Relaxed point defects in Zn2TiO4 (Imma)

Each is one defect in a periodic cell, named by the atoms that it adds and removes. Nearby atoms may have rearranged, and its site needn't be the most stable one. Unless it was free, the lattice is the bulk crystal's, which may come from another functional.

One interstitial Co atom (CoO48Ti12Zn24, charge +3), loosely relaxed in r2SCAN:
85
Lattice="-2.9413 -8.9402 -4.3061 2.9413 -8.9402 4.3061 -5.8827 0 8.6122" pbc="T T T"
O -2.939 -8.842 -2.402
Zn -2.999 -10.433 -1.201
O -1.338 -13.478 -0.064
Ti -0.184 -8.962 -0.095
Ti -0.181 -5.926 -0.096
Ti -0.048 -14.864 0.022
O -1.388 -10.457 -0.048
Ti -5.84 -8.959 -0.019
O -4.577 -7.443 0.049
O -1.436 -7.444 -0.01
O -1.384 -4.43 -0.049
O -4.548 -10.348 0.067
Zn -2.887 -13.396 1.204
Zn -2.979 -7.448 1.246
O 0.003 -14.986 1.904
O -0.054 -11.879 1.887
O 0.029 -9.014 1.872
O 0.029 -5.879 1.873
O -0.057 -3.01 1.887
O -6.004 -8.843 2.026
Zn 1.428 -10.437 2.116
Zn 1.427 -4.453 2.115
Zn -1.471 -16.386 2.153
Zn -4.366 -10.437 2.19
Zn -1.47 -10.427 2.154
Zn -4.369 -4.454 2.195
Zn -1.471 -4.468 2.154
O -2.945 -14.987 2.404
O -2.886 -11.879 2.422
O -2.968 -9.014 2.434
O -2.969 -5.879 2.433
O -2.885 -3.011 2.422
Zn -0.055 -13.395 3.106
Zn 0.037 -7.448 3.06
Zn -5.373 -7.445 3.289
O -7.43 -7.442 4.106
O 1.607 -10.348 4.241
Ti -2.894 -14.867 4.287
O -4.245 -13.405 4.323
Ti -2.978 -11.904 4.341
O -7.521 -10.419 4.292
Ti 2.897 -8.958 4.328
O -1.504 -7.444 4.316
O 1.636 -7.442 4.257
Ti -2.978 -2.981 4.339
O -1.605 -13.479 4.373
O -1.554 -10.457 4.357
O -4.205 -10.435 4.388
Ti -2.759 -8.962 4.401
Ti -2.76 -5.928 4.402
O -4.205 -4.453 4.386
O -1.558 -4.431 4.357
O -4.05 -7.446 4.493
Zn -5.894 -10.461 5.462
Zn 0.057 -10.434 5.509
Zn -5.893 -4.42 5.462
O -3.061 -14.986 6.334
O -2.886 -12.051 6.303
O -2.874 -8.885 6.316
O -2.874 -6.001 6.317
O -2.887 -2.835 6.301
Zn -7.336 -7.446 6.358
Co -4.412 -16.384 6.455
Zn -4.413 -13.373 6.46
Zn -4.412 -7.444 6.458
Zn -4.411 -1.513 6.461
O -5.764 -14.986 6.585
O -5.939 -12.051 6.618
O -5.95 -8.884 6.602
Zn -1.489 -7.446 6.559
O -5.951 -6.002 6.601
O -5.936 -2.835 6.621
O -0.003 -8.842 6.709
Zn -2.93 -10.461 7.458
Zn -2.93 -4.421 7.458
O -4.774 -7.445 8.423
O -4.618 -10.436 8.532
O -4.618 -4.452 8.534
O -4.578 -13.405 8.598
Ti -5.846 -11.904 8.579
O -1.304 -10.42 8.628
Ti -5.845 -2.981 8.583
O -1.393 -7.444 8.809
Zn -3.456 -7.444 9.632
O -2.822 -8.841 10.894

One interstitial Co atom (CoO48Ti12Zn24, charge +1, atomic moments summing to 2 μB), loosely relaxed in r2SCAN:
85
Lattice="-2.9413 -8.9402 -4.3061 2.9413 -8.9402 4.3061 -5.8827 0 8.6122" pbc="T T T"
O -2.959 -8.865 -2.393
Zn -1.487 -7.45 -2.174
Zn -2.969 -10.419 -1.205
O -1.333 -10.406 -0.07
O -1.318 -13.388 0.021
O -4.548 -10.469 -0.013
Ti -5.831 -8.912 0.03
O -4.517 -7.518 0.025
O -1.363 -7.388 -0.01
Co -3.262 -5.981 0.022
O -1.353 -4.48 -0.029
Ti -0.039 -2.962 -0.01
Zn -2.943 -13.435 1.198
Zn -2.521 -7.639 1.547
O 0.019 -11.69 1.865
O -0.065 -8.949 1.895
O -0.006 -5.882 1.927
O -0.008 -3.049 1.924
Zn -1.548 -16.442 2.03
O -0.027 -14.986 1.99
O -5.888 -9.049 1.96
Zn 1.438 -4.466 2.148
Zn -4.453 -10.495 2.206
Zn -1.48 -10.471 2.191
Zn -1.467 -4.462 2.181
O -2.948 -5.89 2.279
Zn -4.474 -4.462 2.281
O -2.938 -15.005 2.362
O -2.949 -11.889 2.383
O -2.959 -9.172 2.433
O -2.946 -3.08 2.375
Zn 0.35 -13.25 2.77
Zn -5.856 -7.466 3.11
Zn 0.029 -7.434 3.13
O -1.626 -7.472 4.246
Ti -2.899 -14.914 4.314
O -4.267 -13.425 4.286
O -1.569 -13.382 4.292
Ti -2.889 -11.982 4.31
O -7.511 -10.431 4.31
O 1.607 -10.419 4.313
Ti -8.797 -8.961 4.3
O -4.251 -7.476 4.278
O -7.508 -7.433 4.273
O 1.631 -7.429 4.268
Ti -2.904 -5.975 4.331
O -4.246 -4.51 4.326
O -1.605 -4.511 4.318
Ti -2.928 -2.948 4.299
O -4.261 -10.455 4.365
O -1.616 -10.451 4.37
Ti -2.967 -9.005 4.397
Zn -0.004 -10.454 5.514
Zn -5.889 -10.417 5.468
Zn -5.839 -4.462 5.464
O -2.942 -6.049 6.24
O -2.961 -2.937 6.248
O -2.943 -14.837 6.257
O -2.96 -12.016 6.278
O -2.945 -8.858 6.29
Zn -4.428 -13.419 6.392
Zn -4.446 -7.44 6.41
Zn -4.434 -1.506 6.42
Zn -1.484 -7.46 6.52
O -5.901 -11.994 6.63
O -5.908 -8.839 6.635
O -5.896 -14.813 6.666
O -0.018 -8.893 6.679
O -5.902 -6.015 6.655
O -5.934 -2.904 6.657
Zn -2.913 -10.448 7.431
Zn -2.916 -4.475 7.427
Ti -5.904 -11.911 8.52
O -4.577 -10.386 8.535
Ti -5.871 -14.902 8.575
O -1.318 -10.463 8.6
Ti -5.897 -8.968 8.566
O -1.31 -7.48 8.648
O -4.552 -7.437 8.615
Ti -5.791 -5.965 8.595
O -4.568 -4.457 8.571
O -4.581 -13.386 8.663
Zn -2.915 -7.447 9.779
Zn -4.406 -10.327 10.709
O -2.947 -8.997 10.962

One interstitial Co atom (CoO48Ti12Zn24, charge +2, atomic moments summing to 3 μB), loosely relaxed in r2SCAN:
85
Lattice="-2.9413 -8.9402 -4.3061 2.9413 -8.9402 4.3061 -5.8827 0 8.6122" pbc="T T T"
O -2.948 -8.865 -2.362
Zn -2.974 -10.459 -1.192
Ti -0.108 -8.957 -0.106
Ti -0.105 -5.925 -0.107
O -1.337 -13.422 -0.017
O -4.54 -10.406 0.019
O -1.364 -10.427 -0.029
O -4.526 -7.444 0.035
O -1.373 -7.444 -0.041
O -1.366 -4.461 -0.031
Ti -0.039 -14.871 0.059
Ti -0.035 -0.009 0.057
Zn -2.904 -13.363 1.195
Zn -2.879 -7.444 1.168
O -0.008 -14.967 1.946
O -0.038 -11.834 1.912
O 0.043 -8.961 1.894
O 0.044 -5.929 1.893
O -0.036 -3.052 1.913
O -5.907 -8.956 1.968
Zn 1.447 -10.436 2.137
Zn 1.448 -4.453 2.133
Zn -1.469 -16.387 2.151
Zn -4.389 -10.433 2.174
Zn -1.47 -10.38 2.154
Zn -4.387 -4.456 2.17
Zn -1.468 -4.504 2.154
O -2.929 -14.964 2.358
O -2.902 -11.833 2.397
O -2.979 -8.966 2.417
O -2.975 -5.92 2.416
O -2.902 -3.051 2.395
Zn -5.068 -7.445 2.872
Zn -0.035 -13.367 3.111
Zn -0.072 -7.444 3.156
Ti -2.897 -14.881 4.245
O -7.566 -7.444 4.217
Ti -2.893 -0.016 4.245
O -4.239 -13.402 4.306
O -1.602 -13.421 4.324
Ti -2.95 -11.921 4.324
O -7.521 -10.426 4.305
O -1.574 -10.426 4.339
O 1.606 -10.407 4.288
O 1.59 -7.445 4.27
O -1.574 -4.459 4.339
Ti -2.95 -2.974 4.322
O -4.216 -10.426 4.36
Ti -2.837 -8.967 4.411
O -1.571 -7.444 4.354
Ti -2.833 -5.928 4.411
O -4.215 -4.459 4.36
O -4.146 -7.443 4.452
Zn -5.878 -10.448 5.445
Zn -5.878 -4.44 5.446
Zn 0.038 -10.46 5.498
O -2.964 -14.871 6.275
O -2.905 -12.004 6.281
O -2.902 -8.881 6.31
O -2.9 -6.005 6.31
O -2.906 -2.882 6.279
Co -4.43 -16.385 6.433
Zn -7.329 -7.445 6.353
Zn -4.41 -13.361 6.462
Zn -4.408 -7.445 6.462
Zn -4.414 -1.528 6.454
O -5.867 -14.872 6.642
O -5.916 -12.005 6.64
O -5.924 -8.882 6.609
Zn -1.495 -7.446 6.565
O -5.923 -6.009 6.608
O -5.917 -2.885 6.64
O 0.013 -8.863 6.665
Zn -2.944 -10.446 7.475
Zn -2.943 -4.438 7.473
O -4.677 -7.445 8.469
O -4.581 -13.403 8.613
Ti -5.872 -11.912 8.595
O -4.609 -10.427 8.56
O -1.298 -10.425 8.611
O -4.608 -4.462 8.559
Ti -5.872 -2.968 8.596
O -1.251 -7.445 8.686
Zn -3.838 -7.446 10.105
O -2.926 -8.96 10.947

One interstitial Co atom (CoO48Ti12Zn24, charge +4, atomic moments summing to 1 μB), loosely relaxed in r2SCAN:
85
Lattice="-2.9413 -8.9402 -4.3061 2.9413 -8.9402 4.3061 -5.8827 0 8.6122" pbc="T T T"
O -2.94 -8.842 -2.4
Zn -3.002 -10.436 -1.195
O -1.338 -13.487 -0.077
Ti -0.19 -8.963 -0.103
Ti -0.188 -5.924 -0.103
Ti -0.054 -14.861 0.043
O -1.392 -10.462 -0.049
Ti -5.83 -8.967 -0.04
O -1.441 -7.443 -0.013
O -1.391 -4.426 -0.049
O -4.545 -10.34 0.08
O -4.586 -7.444 0.058
Zn -2.883 -13.393 1.196
Zn -2.979 -7.447 1.252
O 0.002 -14.989 1.907
O -0.065 -11.896 1.871
O 0.035 -9.015 1.867
O 0.038 -5.875 1.87
O -0.068 -2.993 1.871
O -6.035 -8.797 2.045
Zn 1.406 -10.452 2.107
Zn 1.404 -4.432 2.111
Zn -1.471 -16.387 2.154
Zn -4.345 -10.452 2.199
Zn -1.47 -10.424 2.153
Zn -1.471 -4.469 2.153
Zn -4.347 -4.433 2.198
O -2.944 -14.989 2.4
O -2.875 -11.896 2.436
O -2.975 -9.015 2.439
O -2.978 -5.874 2.437
O -2.874 -2.993 2.436
Zn -0.058 -13.392 3.111
Zn 0.037 -7.448 3.056
Zn -5.384 -7.443 3.35
O -7.421 -7.444 4.102
O 1.603 -10.34 4.226
O 1.644 -7.444 4.249
Ti -2.888 -14.861 4.265
Ti -2.971 -11.893 4.35
O -7.525 -10.41 4.26
Ti 2.887 -8.967 4.347
O -1.5 -7.444 4.321
Ti -2.97 -2.994 4.349
O -1.604 -13.487 4.385
O -4.241 -13.417 4.353
O -1.549 -10.462 4.356
O -4.202 -10.438 4.391
Ti -2.752 -8.964 4.409
Ti -2.753 -5.924 4.409
O -4.202 -4.448 4.39
O -1.55 -4.426 4.355
O -4.037 -7.444 4.511
Zn -5.9 -10.463 5.449
Zn 0.061 -10.437 5.502
Zn -5.899 -4.421 5.452
O -2.87 -12.055 6.314
O -2.867 -8.89 6.321
O -2.866 -5.998 6.322
O -2.869 -2.83 6.313
O -3.094 -15.029 6.351
Zn -7.333 -7.446 6.368
Co -4.413 -16.384 6.459
Zn -4.412 -13.343 6.46
Zn -4.411 -7.445 6.46
Zn -4.411 -1.543 6.46
O -5.731 -15.028 6.569
O -5.954 -12.055 6.606
O -5.957 -8.89 6.597
Zn -1.491 -7.447 6.553
O -5.958 -5.998 6.597
O -5.953 -2.83 6.606
O -0.002 -8.842 6.707
Zn -2.924 -10.462 7.47
Zn -2.924 -4.422 7.467
O -4.786 -7.444 8.408
O -4.623 -10.438 8.527
O -4.621 -4.449 8.529
O -4.583 -13.417 8.566
Ti -5.852 -11.893 8.569
Ti -5.853 -2.994 8.57
O -1.299 -10.411 8.66
O -1.403 -7.444 8.818
Zn -3.452 -7.444 9.583
O -2.79 -8.799 10.875
